Relaxed crystal structures

Ba2Zr2Fe2As4O (I4/mmm), relaxed in r2SCAN:
{"group": "I4/mmm", "cell": {"a": 4.247, "c": 27.582}, "sites": [["Ba", "4e", 0, 0, 0.137], ["Zr", "4c", 0, 0.5, 0], ["Fe", "4d", 0, 0.5, 0.25], ["As", "4e", 0, 0, 0.296], ["As", "4e", 0, 0, 0.4313], ["O", "2a", 0, 0, 0]]}

BaPd2As2 (I4/mmm), relaxed in r2SCAN:
{"group": "I4/mmm", "cell": {"a": 4.377, "c": 23.215}, "sites": [["Ba", "4e", 0, 0, 0.1212], ["Pd", "4c", 0, 0.5, 0], ["Pd", "4d", 0, 0.5, 0.25], ["As", "4e", 0, 0, 0.303], ["As", "4e", 0, 0, 0.442]]}

BaRhPdAs2 (I4/mmm), relaxed in r2SCAN:
{"group": "I4/mmm", "cell": {"a": 4.234, "c": 24.531}, "sites": [["Ba", "4e", 0, 0, 0.1193], ["Pd", "4c", 0, 0.5, 0], ["Rh", "4d", 0, 0.5, 0.25], ["As", "4e", 0, 0, 0.3005], ["As", "4e", 0, 0, 0.4431]]}

BaIrPdAs2 (I4/mmm), relaxed in r2SCAN:
{"group": "I4/mmm", "cell": {"a": 4.131, "c": 25.719}, "sites": [["Ba", "4e", 0, 0, 0.1184], ["Pd", "4c", 0, 0.5, 0], ["Ir", "4d", 0, 0.5, 0.25], ["As", "4e", 0, 0, 0.3023], ["As", "4e", 0, 0, 0.4427]]}

BaNiPdAs2 (I4/mmm), relaxed in r2SCAN:
{"group": "I4/mmm", "cell": {"a": 4.235, "c": 23.617}, "sites": [["Ba", "4e", 0, 0, 0.1246], ["Pd", "4c", 0, 0.5, 0], ["Ni", "4d", 0, 0.5, 0.25], ["As", "4e", 0, 0, 0.2938], ["As", "4e", 0, 0, 0.4409]]}

BaRuPtAs2 (I4/mmm), relaxed in r2SCAN:
{"group": "I4/mmm", "cell": {"a": 4.191, "c": 24.78}, "sites": [["Ba", "4e", 0, 0, 0.1218], ["Pt", "4c", 0, 0.5, 0], ["Ru", "4d", 0, 0.5, 0.25], ["As", "4e", 0, 0, 0.2982], ["As", "4e", 0, 0, 0.4408]]}

BaOsPdAs2 (I4/mmm), relaxed in PBE:
{"group": "I4/mmm", "cell": {"a": 4.259, "c": 24.419}, "sites": [["Ba", "4e", 0, 0, 0.122], ["Pd", "4c", 0, 0.5, 0], ["Os", "4d", 0, 0.5, 0.25], ["As", "4e", 0, 0, 0.3008], ["As", "4e", 0, 0, 0.4425]]}

BaPdZnAs2 (I4/mmm), relaxed in PBE:
{"group": "I4/mmm", "cell": {"a": 4.316, "c": 24.93}, "sites": [["Ba", "4e", 0, 0, 0.1174], ["Pd", "4c", 0, 0.5, 0], ["Zn", "4d", 0, 0.5, 0.25], ["As", "4e", 0, 0, 0.3094], ["As", "4e", 0, 0, 0.4452]]}

BaFePdAs2 (I4/mmm), relaxed in r2SCAN:
{"group": "I4/mmm", "cell": {"a": 4.221, "c": 24.77}, "sites": [["Ba", "4e", 0, 0, 0.1215], ["Pd", "4c", 0, 0.5, 0], ["Fe", "4d", 0, 0.5, 0.25], ["As", "4e", 0, 0, 0.3012], ["As", "4e", 0, 0, 0.4442]]}
